Relaxed surfaces of Hg4CdTe4Se (I-4)

Miller indices refer to the conventional cell with roughly a = 10.2 Å, c = 6.5 Å. A slab's termination, or an adsorbate's site, needn't be the most stable one. Unless it was free, the lattice is the bulk crystal's, which may come from another functional.

A (132) slab (5 Cd, 20 Hg, 5 Se and 20 Te atoms), relaxed in r2SCAN+rVV10 with the first 10 atoms held:
50
Lattice="7.8961 0 0 -2.6371 18.6095 0 0 0 23.7095" pbc="T T F"
Hg 5.213 7.434 11.748
Hg 2.595 3.612 11.822
Te 5.279 15.835 11.823
Hg 0.102 0.054 11.913
Se 2.633 0.933 11.861
Te 5.238 4.626 11.884
Te -0.029 8.411 11.865
Te 2.668 12.077 11.873
Cd 2.63 14.89 11.861
Hg -0.014 11.241 11.962
Te 2.767 12.035 7.009
Te 2.675 0.806 7.09
Te 5.312 4.667 7.054
Te 0.053 8.324 7.069
Se 5.308 15.783 7.182
Hg 2.96 3.45 7.84
Cd 0.368 10.955 7.88
Hg 3.056 14.654 7.88
Hg -2.35 18.272 7.923
Hg 5.531 7.279 7.965
Cd 6.49 3.811 9.449
Hg 3.809 11.121 9.43
Hg -1.405 14.91 9.375
Hg 3.812 0.103 9.542
Hg 1.288 7.59 9.464
Te 1.262 4.729 9.609
Se 3.87 8.421 9.627
Te -1.406 12.104 9.648
Te 1.257 15.86 9.597
Te 6.516 0.986 9.671
Te 6.515 0.975 14.134
Te 1.279 4.691 14.109
Te 3.892 8.44 14.05
Se -1.403 12.16 14.085
Te 1.216 15.845 14.085
Hg 3.79 0.08 14.172
Hg -1.476 14.875 14.247
Hg 6.506 3.804 14.346
Cd 1.23 7.519 14.264
Hg 3.946 11.272 14.335
Hg 0.234 10.972 15.739
Hg 5.581 7.125 15.792
Hg 3.069 3.519 15.85
Hg 2.968 14.685 15.866
Cd -2.266 18.357 15.879
Se 5.319 4.64 16.548
Te 0.011 8.358 16.644
Te 2.783 0.887 16.653
Te 2.632 12.048 16.66
Te 5.388 15.717 16.705

A (100) slab (3 Cd, 12 Hg, 3 Se and 12 Te atoms), relaxed in r2SCAN+rVV10:
30
Lattice="6.4441 0 0 0 10.1948 0 0 0 30.7897" pbc="T T F"
Te 5.058 8.922 8.183
Hg 3.215 0.573 8.581
Te 1.356 2.338 9.181
Hg 3.693 7.221 9.971
Se 4.947 4.951 10.159
Cd 0.05 0.072 10.309
Hg 3.186 3.271 11.202
Te 1.49 8.06 11.391
Te 4.73 1.046 12.306
Hg 6.124 5.856 12.316
Te 1.597 4.077 13.369
Hg 3.112 9.184 13.409
Hg 0.073 1.896 14.302
Te 4.847 7.2 14.418
Se 1.601 0 15.395
Cd 3.259 5.097 15.395
Te 4.847 2.995 16.372
Hg 0.073 8.299 16.488
Hg 3.112 1.01 17.38
Te 1.597 6.118 17.421
Hg 6.124 4.339 18.474
Te 4.73 9.148 18.484
Te 1.49 2.134 19.399
Hg 3.186 6.924 19.587
Cd 0.05 10.123 20.481
Se 4.947 5.244 20.631
Hg 3.693 2.974 20.819
Te 1.356 7.857 21.609
Hg 3.215 9.622 22.209
Te 5.058 1.273 22.607

A (210) slab (5 Cd, 20 Hg, 5 Se and 20 Te atoms), relaxed in r2SCAN+rVV10:
50
Lattice="6.4441 0 0 0 22.7963 0 0 0 23.6212" pbc="T T F"
Te 4.84 0.095 7.023
Te 4.806 4.523 6.99
Te 4.893 13.644 6.983
Te 4.883 18.233 6.997
Se 4.876 9.129 7.164
Hg 3.671 6.911 7.807
Hg 3.633 11.338 7.829
Hg 3.562 15.921 7.811
Cd 3.587 20.541 7.804
Hg 3.437 2.309 7.967
Hg 6.443 4.478 9.251
Hg 6.297 0.072 9.395
Cd 6.336 13.676 9.403
Te 1.473 6.872 9.504
Hg 6.079 9.083 9.511
Te 1.445 11.323 9.522
Hg 6.183 18.288 9.462
Se 1.457 2.262 9.637
Te 1.47 16.01 9.603
Te 1.483 20.539 9.588
Te 4.748 4.558 11.654
Te 4.781 0.017 11.819
Hg 3.081 2.283 11.829
Cd 3.077 6.839 11.811
Hg 3.081 11.395 11.793
Te 4.781 13.66 11.802
Hg 3.247 16.036 11.815
Se 4.79 18.237 11.811
Hg 3.247 20.438 11.806
Te 4.748 9.12 11.968
Se 1.457 11.416 13.984
Te 1.483 15.935 14.033
Te 1.47 20.464 14.018
Te 1.445 2.354 14.099
Hg 6.079 4.595 14.11
Te 1.473 6.806 14.117
Cd 6.336 0.002 14.218
Hg 6.297 13.606 14.226
Hg 6.183 18.186 14.16
Hg 6.443 9.199 14.37
Hg 3.437 11.368 15.655
Hg 3.633 2.34 15.793
Hg 3.671 6.767 15.814
Cd 3.587 15.933 15.817
Hg 3.562 20.553 15.811
Se 4.876 4.549 16.457
Te 4.893 0.033 16.638
Te 4.806 9.155 16.631
Te 4.84 13.583 16.598
Te 4.883 18.241 16.624

A (111) slab (5 Cd, 20 Hg, 5 Se and 20 Te atoms), relaxed in r2SCAN+rVV10 with the first 18 atoms held:
50
Lattice="12.0607 0 0 -3.4431 11.5588 0 0 0 26.0812" pbc="T T F"
Hg 4.406 9.313 10.91
Se 6.891 8.35 11.189
Hg 5.183 1.522 11.307
Te 7.764 0.476 11.685
Hg 2.493 5.257 11.994
Te 5.126 4.226 12.142
Cd 0 8.992 12.39
Te 2.614 7.987 12.655
Hg 0.835 1.253 12.946
Te 3.443 0.161 13.078
Hg 10.436 4.817 13.312
Se 0.861 3.854 13.591
Hg 7.77 8.585 13.709
Te -1.709 7.539 14.087
Hg 8.523 0.761 14.397
Te 7.713 11.289 14.544
Cd 6.03 4.496 14.792
Te 8.644 3.491 15.057
Te 8.229 1.332 7.179
Hg 6.959 3.614 7.439
Te 6.203 6.134 7.683
Te 3.927 9.063 8.099
Hg 2.336 11.182 8.302
Cd 3.507 6.33 8.455
Se 4.459 1.761 8.613
Hg 2.077 1.421 9.299
Te 1.613 4.603 9.281
Te -0.521 8.941 9.507
Cd 9.234 1.912 9.712
Hg -0.63 6.214 9.67
Hg 8.978 9.372 10.166
Te 11.806 0.664 10.284
Hg 6.764 5.729 10.468
Te 9.4 4.602 10.637
Te 5.884 7.272 15.33
Hg 3.087 8.265 15.467
Se 3.18 10.981 15.752
Hg 3.829 0.692 15.947
Hg 1.776 4.107 16.243
Te 4.423 3.246 16.669
Hg -0.766 7.927 16.849
Cd 0.027 0.02 17.24
Te 1.731 6.757 17.245
Hg 10.129 4.257 17.38
Hg 7.518 7.665 17.497
Hg 4.923 10.566 17.468
Te -0.838 10.565 17.699
Te 0.157 2.695 18.087
Se 9.581 6.524 18.455
Te 6.962 10.02 19.006

A (101) slab (3 Cd, 12 Hg, 3 Se and 12 Te atoms), relaxed in r2SCAN+rVV10 with the first 13 atoms held:
30
Lattice="7.8961 0 0 1.3148 7.7859 0 0 0 29.8012" pbc="T T F"
Te 3.982 7.315 11.557
Hg 1.3 6.49 11.717
Te 1.286 3.812 12.637
Hg 6.528 2.912 13.035
Te 6.552 0.188 13.728
Hg 5.225 7.022 14.083
Se 5.263 4.449 14.83
Hg 2.732 3.593 15.038
Te 2.649 0.915 15.952
Cd 0 0 16.192
Te 1.353 5.093 17.004
Hg 6.567 4.267 17.164
Te 6.552 1.59 18.084
Te 3.818 6.54 7.104
Te 1.436 2.29 8.131
Hg 1.867 4.985 8.096
Hg 6.972 1.498 9.287
Hg 5.306 5.976 9.273
Se 7.894 6.671 9.417
Te 5.258 3.297 10.533
Cd 2.644 2.199 10.67
Hg 3.886 0.691 18.407
Te 5.245 5.752 19.249
Hg 2.452 4.999 19.54
Se 2.348 2.228 20.098
Hg 7.625 1 20.584
Cd 7.071 5.093 21.217
Hg 4.326 2.467 21.541
Te 1.551 6.359 21.806
Te 6.648 2.771 22.725

A (121) slab (3 Cd, 12 Hg, 3 Se and 12 Te atoms), relaxed in r2SCAN+rVV10 with the first 10 atoms held:
30
Lattice="7.8961 0 0 -3.9518 11.3949 0 0 0 25.0687" pbc="T T F"
Te 3.964 7.757 10.912
Cd 1.315 6.839 11.139
Te 1.353 4.085 11.713
Hg 6.567 3.283 11.967
Te 6.552 0.492 12.438
Hg -0.053 10.906 12.519
Te -0.029 8.182 13.213
Hg 5.225 7.176 13.356
Se 5.263 4.558 13.93
Hg 2.732 3.708 14.157
Te 1.227 3.47 6.989
Te 2.635 10.818 7.815
Cd 6.99 2.157 7.983
Te 0.241 7.231 8.54
Hg 0.227 9.959 8.965
Hg 2.319 2.706 9.301
Hg -2.087 6.203 9.442
Te 5.111 3.539 9.569
Hg 3.968 10.56 10.225
Se 2.548 0.119 10.296
Te 2.588 0.874 14.653
Cd 3.83 11.391 14.897
Te 3.698 8.56 15.35
Hg -0.992 3.653 15.749
Hg 0.915 7.337 15.724
Hg 4.412 0.034 16.518
Te 1.446 4.779 16.47
Hg -2.037 8.788 16.804
Te 6.737 1.283 17.188
Se 0.207 9.059 17.757

A (121) slab (3 Cd, 12 Hg, 3 Se and 12 Te atoms), relaxed in r2SCAN+rVV10 with the first 10 atoms held:
30
Lattice="7.8961 0 0 -3.9518 11.3949 0 0 0 24.9717" pbc="T T F"
Se 5.263 4.558 10.912
Hg 2.732 3.708 11.139
Te 2.649 0.919 11.616
Cd 0 0 11.842
Te 3.982 8.641 12.417
Hg 1.3 7.84 12.67
Te 1.286 5.048 13.142
Hg -1.368 4.067 13.223
Te 6.552 1.343 13.917
Hg 3.91 0.337 14.06
Se 2.286 0.553 7.257
Hg -2.848 9.845 7.696
Te 4.161 7.346 7.826
Te 1.554 4.168 8.589
Hg 4.036 0.272 9.045
Cd 1.655 6.886 9.018
Te 6.725 0.441 9.295
Hg -0.804 3.176 9.541
Hg -2.399 7.173 10.314
Te -0.018 8.613 10.31
Se -0.031 9.073 14.69
Hg -2.699 8.469 14.902
Te 4.964 5.526 15.107
Cd 2.387 4.233 15.638
Hg 0.451 0.577 15.857
Te 2.903 1.632 16.428
Hg 1.736 8.395 16.463
Hg -0.853 5.576 16.708
Te 4.1 9.543 17.225
Te 1.489 5.895 17.836
